Relaxed structures from a DFT study of ScHCl2 adsorbed on Al/Sc-terminated Al3Sc(111)

They can include metastable forms and reference structures, such as a clean host or a free molecule. Learned potentials proposed many of the starting structures, and made any amorphous part.

A slab (Al48Cl2HSc17), relaxed in rev-vdW-DF2 with the first 32 atoms held:
68
Lattice="11.5808 0 0 -5.7904 10.0292 0 0 0 25" pbc="T T F"
Sc 0 0 6
Al 2.895 0 6
Sc 5.79 0 6
Al 8.686 0 6
Al -1.448 2.507 6
Al 1.448 2.507 6
Al 4.343 2.507 6
Al 7.238 2.507 6
Sc -2.895 5.015 6
Al 0 5.015 6
Sc 2.895 5.015 6
Al 5.79 5.015 6
Al -4.343 7.522 6
Al -1.448 7.522 6
Al 1.448 7.522 6
Al 4.343 7.522 6
Al 1.448 0.836 8.364
Al 4.343 0.836 8.364
Al 7.238 0.836 8.364
Al 10.133 0.836 8.364
Sc 0 3.343 8.364
Al 2.895 3.343 8.364
Sc 5.79 3.343 8.364
Al 8.686 3.343 8.364
Al -1.448 5.85 8.364
Al 1.448 5.85 8.364
Al 4.343 5.85 8.364
Al 7.238 5.85 8.364
Sc -2.895 8.358 8.364
Al 0 8.358 8.364
Sc 2.895 8.358 8.364
Al 5.79 8.358 8.364
Sc 2.891 1.68 10.676
Sc 8.676 1.672 10.693
Sc 5.795 6.684 10.687
Al -0.008 1.721 10.765
Al 5.781 1.696 10.825
Al -1.474 4.174 10.768
Al 1.463 4.175 10.772
Al 4.351 4.176 10.844
Al 7.213 4.166 10.841
Al -2.923 6.671 10.751
Sc -0.01 6.709 10.756
Al 2.916 6.675 10.77
Al -4.316 9.178 10.759
Al -1.477 9.213 10.775
Al 1.46 9.214 10.757
Al 4.296 9.166 10.769
Sc 11.569 0.005 13.038
Al -0.004 4.804 12.964
Al -1.63 7.637 13.042
Al 1.64 7.637 13.005
Al 2.835 0.047 13.191
Al 1.442 2.454 13.213
Al 10.127 2.46 13.203
Al 4.398 7.546 13.208
Al -4.368 7.569 13.194
Sc -0.013 9.96 13.182
Al 8.694 0.018 13.265
Al 4.343 2.514 13.262
Al 7.215 2.517 13.275
Al 5.78 4.997 13.257
Sc -2.819 5.063 13.33
Sc 2.814 5.059 13.367
H -0.644 8.348 14.48
Sc 0.01 6.482 15.095
Cl -2.109 5.479 15.832
Cl 2.147 5.547 15.868

A slab (Al48Cl2HSc17), relaxed in rev-vdW-DF2 with the first 32 atoms held:
68
Lattice="11.5808 0 0 -5.7904 10.0292 0 0 0 25" pbc="T T F"
Sc 0 0 6
Al 2.895 0 6
Sc 5.79 0 6
Al 8.686 0 6
Al -1.448 2.507 6
Al 1.448 2.507 6
Al 4.343 2.507 6
Al 7.238 2.507 6
Sc -2.895 5.015 6
Al 0 5.015 6
Sc 2.895 5.015 6
Al 5.79 5.015 6
Al -4.343 7.522 6
Al -1.448 7.522 6
Al 1.448 7.522 6
Al 4.343 7.522 6
Al 1.448 0.836 8.364
Al 4.343 0.836 8.364
Al 7.238 0.836 8.364
Al 10.133 0.836 8.364
Sc 0 3.343 8.364
Al 2.895 3.343 8.364
Sc 5.79 3.343 8.364
Al 8.686 3.343 8.364
Al -1.448 5.85 8.364
Al 1.448 5.85 8.364
Al 4.343 5.85 8.364
Al 7.238 5.85 8.364
Sc -2.895 8.358 8.364
Al 0 8.358 8.364
Sc 2.895 8.358 8.364
Al 5.79 8.358 8.364
Sc 2.893 1.673 10.682
Sc 8.681 1.672 10.686
Sc -0.003 6.703 10.75
Sc 5.787 6.682 10.676
Al -0.003 1.716 10.764
Al 5.787 1.696 10.844
Al -1.467 4.171 10.781
Al 1.458 4.17 10.783
Al 4.352 4.171 10.846
Al -2.92 6.676 10.77
Al 2.916 6.671 10.767
Al -4.308 9.171 10.762
Al -1.466 9.215 10.764
Al 1.454 9.219 10.762
Al 4.3 9.169 10.766
Al 7.216 4.169 10.854
Sc -0.001 0.002 13.04
Al -0.006 4.809 12.996
Al -1.64 7.631 12.988
Al 1.634 7.633 12.983
Al 2.853 0.018 13.227
Al 8.712 0.017 13.234
Al 1.448 2.452 13.202
Al 10.134 2.466 13.196
Al 4.392 7.549 13.202
Al 7.195 7.562 13.185
Al 4.349 2.513 13.266
Al 7.22 2.507 13.282
Al 5.778 4.997 13.257
Sc -0.001 9.925 13.258
Sc -2.817 5.065 13.371
Sc 2.809 5.068 13.376
H 0.053 8.606 14.879
Sc -0.002 6.628 15.094
Cl -2.105 5.565 15.843
Cl 2.103 5.565 15.842

A slab (Al48Cl2HSc17), relaxed in rev-vdW-DF2 with the first 32 atoms held:
68
Lattice="11.5808 0 0 -5.7904 10.0292 0 0 0 25" pbc="T T F"
Sc 0 0 6
Al 2.895 0 6
Sc 5.79 0 6
Al 8.686 0 6
Al -1.448 2.507 6
Al 1.448 2.507 6
Al 4.343 2.507 6
Al 7.238 2.507 6
Sc -2.895 5.015 6
Al 0 5.015 6
Sc 2.895 5.015 6
Al 5.79 5.015 6
Al -4.343 7.522 6
Al -1.448 7.522 6
Al 1.448 7.522 6
Al 4.343 7.522 6
Al 1.448 0.836 8.364
Al 4.343 0.836 8.364
Al 7.238 0.836 8.364
Al 10.133 0.836 8.364
Sc 0 3.343 8.364
Al 2.895 3.343 8.364
Sc 5.79 3.343 8.364
Al 8.686 3.343 8.364
Al -1.448 5.85 8.364
Al 1.448 5.85 8.364
Al 4.343 5.85 8.364
Al 7.238 5.85 8.364
Sc -2.895 8.358 8.364
Al 0 8.358 8.364
Sc 2.895 8.358 8.364
Al 5.79 8.358 8.364
Sc 2.891 1.673 10.717
Sc 8.677 1.701 10.68
Sc -0.008 6.674 10.68
Al 2.891 6.657 10.711
Sc 5.801 6.7 10.72
Al 1.429 9.221 10.747
Al 0.003 1.691 10.796
Al 5.769 1.693 10.834
Al -1.417 4.157 10.761
Al 1.44 4.153 10.803
Al 4.347 4.166 10.826
Al 7.191 4.164 10.779
Al -2.889 6.722 10.76
Al -4.314 9.2 10.781
Al -1.474 9.193 10.829
Al 4.318 9.198 10.76
Al 1.445 7.531 12.931
Al 8.684 0.088 13.023
Al 4.369 7.487 13.018
Sc -2.883 5.002 13.059
Al -1.425 2.508 13.248
Al 7.215 2.555 13.2
Al -0.04 4.961 13.177
Al 5.813 4.987 13.215
Al -4.236 7.519 13.159
Al -1.465 7.486 13.204
Sc 5.756 9.973 13.169
Al 1.438 2.503 13.279
Al 4.347 2.519 13.292
Sc 2.887 5.086 13.324
Al -2.9 10.004 13.276
Sc 0.061 9.989 13.378
H 4.793 8.462 14.506
Sc 2.735 8.246 15.221
Cl 2.834 5.88 15.863
Cl 0.808 9.604 15.909

A slab (Al48Cl2HSc17), relaxed in rev-vdW-DF2 with the first 32 atoms held:
68
Lattice="11.5808 0 0 -5.7904 10.0292 0 0 0 25" pbc="T T F"
Sc 0 0 6
Al 2.895 0 6
Sc 5.79 0 6
Al 8.686 0 6
Al -1.448 2.507 6
Al 1.448 2.507 6
Al 4.343 2.507 6
Al 7.238 2.507 6
Sc -2.895 5.015 6
Al 0 5.015 6
Sc 2.895 5.015 6
Al 5.79 5.015 6
Al -4.343 7.522 6
Al -1.448 7.522 6
Al 1.448 7.522 6
Al 4.343 7.522 6
Al 1.448 0.836 8.364
Al 4.343 0.836 8.364
Al 7.238 0.836 8.364
Al 10.133 0.836 8.364
Sc 0 3.343 8.364
Al 2.895 3.343 8.364
Sc 5.79 3.343 8.364
Al 8.686 3.343 8.364
Al -1.448 5.85 8.364
Al 1.448 5.85 8.364
Al 4.343 5.85 8.364
Al 7.238 5.85 8.364
Sc -2.895 8.358 8.364
Al 0 8.358 8.364
Sc 2.895 8.358 8.364
Al 5.79 8.358 8.364
Sc 2.884 1.689 10.709
Sc 8.684 1.673 10.715
Al -2.91 6.66 10.714
Sc 0.018 6.696 10.706
Sc 5.791 6.684 10.716
Al -0.015 1.713 10.782
Al 5.789 1.688 10.801
Al -1.446 4.174 10.806
Al 1.412 4.162 10.776
Al 4.375 4.158 10.769
Al 7.226 4.156 10.809
Al 2.911 6.712 10.754
Al -4.328 9.197 10.763
Al -1.473 9.206 10.756
Al 1.469 9.2 10.77
Al 4.302 9.18 10.78
Al -1.434 7.486 12.942
Sc 11.564 0.009 13.098
Sc 2.911 5.005 13.063
Al 1.562 7.512 13.143
Al -4.362 7.579 13.091
Al 2.845 0.077 13.17
Al 4.369 2.508 13.244
Al 0.039 4.991 13.184
Al 5.759 4.965 13.195
Sc -0.044 9.964 13.161
Al -1.445 2.529 13.258
Al 1.406 2.532 13.253
Al 7.222 2.5 13.274
Sc -2.894 5.085 13.305
Al 4.342 7.522 13.261
Al 2.875 10.005 13.266
H -0.802 8.347 14.435
Sc -2.702 8.082 15.37
Cl -2.744 5.671 15.839
Cl -3.311 9.576 17.015
